Relaxed surfaces of S3La2Cs2 (P-3m1)

Miller indices refer to the conventional cell with roughly a = 4.3 Å, c = 16.4 Å. A slab's termination, or an adsorbate's site, needn't be the most stable one. Unless it was free, the lattice is the bulk crystal's, which may come from another functional.

A (0001) slab (2 Cs, 2 La and 3 S atoms), relaxed in r2SCAN+rVV10:
7
Lattice="4.2587 0 0 -2.1293 3.6881 0 0 0 27.4876" pbc="T T F"
Cs 0 0 8.222
S 0 2.459 10.483
La 2.129 1.229 12.091
S 0 0 13.744
La 0 2.459 15.397
S 2.129 1.229 17.005
Cs 0 0 19.265
